Relaxed structures: P63/mmc Mg(0001) on P63/mmc AuSn(10-10)

8 cells of Mg(0001) on 3 of AuSn(10-10), with [1-100] along [0001]; the film is strained by +3.5% and +2.6% in the plane and −1.4% along its normal. The learned potential PET-MAD placed the film on the substrate, for up to three pairs of terminations. DFT then relaxed up to 6 Å on each side of the interface, with the rest of the substrate held and the rest of the film rigid, and the same atoms of each slab alone.

The interface (Au24Mg40Sn24), relaxed in r2SCAN+rVV10:
88
Lattice="0 5.5855 0 -13.0029 0 0 0 0 40.32" pbc="T T F"
Sn -12.984 1.395 7.325
Sn -8.649 1.395 7.325
Sn -4.315 1.395 7.325
Au -10.816 2.8 8.468
Au -6.482 2.8 8.468
Au -2.148 2.8 8.468
Au -10.818 5.575 8.476
Au -6.484 5.575 8.476
Au -2.15 5.575 8.476
Sn -12.985 4.188 9.582
Sn -8.65 4.188 9.582
Sn -4.316 4.188 9.582
Sn -10.835 1.397 10.964
Sn -6.501 1.397 10.964
Sn -2.167 1.397 10.964
Au -8.669 0 12.123
Au -4.334 0 12.123
Au 0 0 12.123
Au -8.669 2.793 12.123
Au -4.334 2.793 12.123
Au 0 2.793 12.123
Sn -10.836 4.189 13.374
Sn -6.501 4.189 13.374
Sn -2.167 4.189 13.374
Sn -8.669 1.396 14.625
Sn -4.334 1.396 14.625
Sn 0 1.396 14.625
Au -10.856 2.781 15.812
Au -6.501 2.788 15.775
Au -2.148 2.781 15.818
Au -6.503 0.013 15.922
Au -10.865 5.578 15.914
Au -2.139 5.577 15.908
Sn -8.683 4.215 16.988
Sn -4.322 4.218 16.989
Sn -0.002 3.98 17.195
Sn -6.519 1.265 18.446
Sn -10.93 1.459 18.38
Sn -2.109 1.454 18.382
Au -8.708 2.806 19.302
Au -4.33 2.807 19.301
Au -0.016 5.561 19.456
Sn -6.519 4.223 20.217
Sn -10.708 4.324 20.465
Sn -2.334 4.33 20.463
Au -0.023 2.545 20.676
Au -8.461 0.581 20.91
Au -4.586 0.587 20.913
Mg -0.021 0.083 22.313
Mg -8.255 2.872 22.388
Mg -4.793 2.874 22.394
Mg -6.524 0.148 22.792
Mg -11.443 2.761 22.864
Mg -1.604 2.762 22.863
Mg -9.878 0.009 23.009
Mg -3.167 0.009 23.007
Mg -6.525 3.672 25.15
Mg -11.457 0.935 25.328
Mg -8.136 0.929 25.332
Mg -4.911 0.929 25.331
Mg -1.59 0.936 25.328
Mg -9.734 3.66 25.311
Mg -3.314 3.661 25.31
Mg -0.023 3.794 25.3
Mg -11.4 2.791 27.828
Mg -8.149 2.791 27.828
Mg -4.898 2.791 27.828
Mg -1.648 2.791 27.828
Mg -9.774 5.584 27.828
Mg -6.524 5.584 27.828
Mg -3.273 5.584 27.828
Mg -0.022 5.584 27.828
Mg -11.399 0.924 30.406
Mg -8.148 0.924 30.406
Mg -4.897 0.924 30.406
Mg -1.647 0.924 30.406
Mg -9.773 3.717 30.406
Mg -6.523 3.717 30.406
Mg -3.272 3.717 30.406
Mg -0.021 3.717 30.406
Mg -11.399 2.79 32.985
Mg -8.148 2.79 32.985
Mg -4.897 2.79 32.985
Mg -1.646 2.79 32.985
Mg -9.773 5.583 32.985
Mg -6.522 5.583 32.985
Mg -3.272 5.583 32.985
Mg -0.021 5.583 32.985

The strained slab of P63/mmc Mg(0001) alone (Mg40), relaxed in r2SCAN+rVV10:
40
Lattice="0 5.5855 0 -13.0029 0 0 0 0 24" pbc="T T F"
Mg -9.776 0.002 6.861
Mg -6.524 0.004 6.859
Mg -3.273 0.001 6.859
Mg -0.025 0.002 6.861
Mg -11.401 2.794 6.862
Mg -8.149 2.795 6.86
Mg -4.899 2.795 6.858
Mg -1.649 2.795 6.862
Mg -11.402 0.92 9.433
Mg -8.151 0.921 9.432
Mg -4.897 0.924 9.432
Mg -1.648 0.92 9.431
Mg -9.775 3.713 9.431
Mg -6.523 3.715 9.431
Mg -3.273 3.716 9.432
Mg -0.024 3.713 9.432
Mg -11.402 2.792 11.985
Mg -8.151 2.792 11.985
Mg -4.9 2.792 11.985
Mg -1.649 2.792 11.985
Mg -9.776 5.585 11.985
Mg -6.526 5.585 11.985
Mg -3.275 5.585 11.985
Mg -0.024 5.585 11.985
Mg -11.401 0.925 14.563
Mg -8.15 0.925 14.563
Mg -4.899 0.925 14.563
Mg -1.648 0.925 14.563
Mg -9.775 3.718 14.563
Mg -6.524 3.718 14.563
Mg -3.274 3.718 14.563
Mg -0.023 3.718 14.563
Mg -11.4 2.791 17.142
Mg -8.15 2.791 17.142
Mg -4.899 2.791 17.142
Mg -1.648 2.791 17.142
Mg -9.775 5.583 17.142
Mg -6.524 5.583 17.142
Mg -3.274 5.583 17.142
Mg -0.023 5.583 17.142
